Relaxed surfaces of BiTiSe2 (R-3m)

Miller indices refer to the conventional cell with roughly a = 3.6 Å, c = 26.6 Å. A slab's termination, or an adsorbate's site, needn't be the most stable one. Unless it was free, the lattice is the bulk crystal's, which may come from another functional.

A (0001) slab (2 Bi, 4 Se and 2 Ti atoms), relaxed in r2SCAN+rVV10 with the first 3 atoms held:
8
Lattice="3.5362 0 0 -1.7681 3.0624 0 0 0 29.6758" pbc="T T F"
Bi 0 2.042 13.364
Se 0 2.042 16.312
Ti 0 0 17.845
Se 0 0 7.352
Ti 1.768 1.021 8.853
Se 0 2.042 10.407
Se 1.768 1.021 19.358
Bi 1.768 1.021 22.209

A (01-18) slab (10 Bi, 20 Se and 10 Ti atoms), relaxed in r2SCAN+rVV10 with the first 8 atoms held:
40
Lattice="3.5362 0 0 0 24.2494 0 0 0 24.31" pbc="T T F"
Se 1.768 8.367 11.877
Se 1.768 20.492 11.877
Bi 0 4.125 12.155
Ti 0 10.188 12.155
Bi 0 16.25 12.155
Ti 0 22.312 12.155
Se 1.768 12.008 12.433
Se 1.768 24.133 12.433
Se 1.768 0.575 7.322
Se 1.768 12.699 7.322
Se 1.768 4.053 7.579
Se 1.768 16.178 7.579
Ti 0 2.254 7.948
Bi 0 7.998 7.93
Ti 0 14.379 7.948
Bi 0 20.123 7.93
Se 0 10.365 9.574
Se 0 22.489 9.574
Bi 1.768 6.035 9.725
Bi 1.768 18.16 9.725
Ti 1.768 12.121 9.927
Ti 1.768 24.245 9.927
Se 0 1.896 10.3
Se 0 14.021 10.3
Se 0 6.354 14.01
Se 0 18.479 14.01
Ti 1.768 8.254 14.383
Ti 1.768 20.379 14.383
Bi 1.768 2.215 14.585
Bi 1.768 14.34 14.585
Se 0 10.01 14.736
Se 0 22.135 14.736
Bi 0 0.252 16.38
Ti 0 5.997 16.362
Bi 0 12.377 16.38
Ti 0 18.121 16.362
Se 1.768 4.198 16.731
Se 1.768 16.322 16.731
Se 1.768 7.676 16.988
Se 1.768 19.801 16.988

A (0 1 -1 11) slab (12 Bi, 24 Se and 12 Ti atoms, net moment 0.6 μB), relaxed in r2SCAN+rVV10 with the first 18 atoms held:
48
Lattice="3.5362 0 0 0 28.7335 0 0 0 26.162" pbc="T T F"
Bi 1.768 0.006 11.171
Bi 0 14.372 11.171
Se 0 4.238 11.565
Se 1.768 18.605 11.565
Ti 1.768 5.992 12.126
Ti 0 20.359 12.126
Se 0 7.746 12.687
Se 1.768 22.113 12.687
Bi 1.768 11.979 13.081
Bi 0 26.346 13.081
Se 1.768 1.845 13.475
Se 0 16.212 13.475
Ti 0 3.599 14.036
Ti 1.768 17.966 14.036
Se 1.768 5.353 14.597
Se 0 19.72 14.597
Bi 0 9.585 14.991
Bi 1.768 23.952 14.991
Bi 1.768 4.473 7.689
Se 0 9.364 7.766
Se 1.768 23.747 7.782
Ti 1.768 10.926 8.674
Se 0 12.743 8.666
Ti 0 25.308 8.678
Se 1.768 27.132 8.69
Bi 0 2.395 9.244
Se 1.768 6.644 9.61
Bi 1.768 16.574 9.588
Se 0 21.02 9.587
Ti 0 8.35 10.19
Ti 1.768 22.679 10.211
Se 1.768 10.11 10.926
Se 0 24.478 10.911
Se 0 28.215 15.236
Se 1.768 13.846 15.251
Ti 1.768 1.241 15.972
Ti 0 15.646 15.951
Se 0 2.947 16.552
Se 1.768 17.305 16.575
Bi 0 21.751 16.574
Bi 1.768 7.196 16.918
Se 0 11.193 17.472
Ti 1.768 13.017 17.484
Se 1.768 25.582 17.496
Ti 0 27.398 17.488
Se 1.768 0.228 18.396
Se 0 14.578 18.38
Bi 0 5.118 18.473

A (01-12) slab (8 Bi, 16 Se and 8 Ti atoms), relaxed in r2SCAN+rVV10 with the first 16 atoms held:
32
Lattice="3.5362 0 0 0 18.3833 0 0 0 24.9674" pbc="T T F"
Se 0 4.957 10.336
Se 0 14.148 10.336
Ti 1.768 3.235 10.991
Bi 0 7.831 10.991
Ti 1.768 12.427 10.991
Bi 0 17.023 10.991
Se 0 1.514 11.646
Se 0 10.706 11.646
Se 1.768 4.276 13.322
Se 1.768 13.468 13.322
Ti 0 2.555 13.977
Bi 1.768 7.151 13.977
Ti 0 11.747 13.977
Bi 1.768 16.343 13.977
Se 1.768 0.834 14.632
Se 1.768 10.026 14.632
Se 1.768 5.423 7.113
Se 1.768 14.614 7.113
Ti 0 3.939 8.191
Ti 0 13.131 8.191
Bi 1.768 8.05 8.277
Bi 1.768 17.242 8.277
Se 1.768 2.17 8.529
Se 1.768 11.361 8.529
Se 0 3.621 16.438
Se 0 12.813 16.438
Bi 0 6.932 16.691
Bi 0 16.123 16.691
Ti 1.768 1.852 16.777
Ti 1.768 11.043 16.777
Se 0 0.368 17.855
Se 0 9.56 17.855
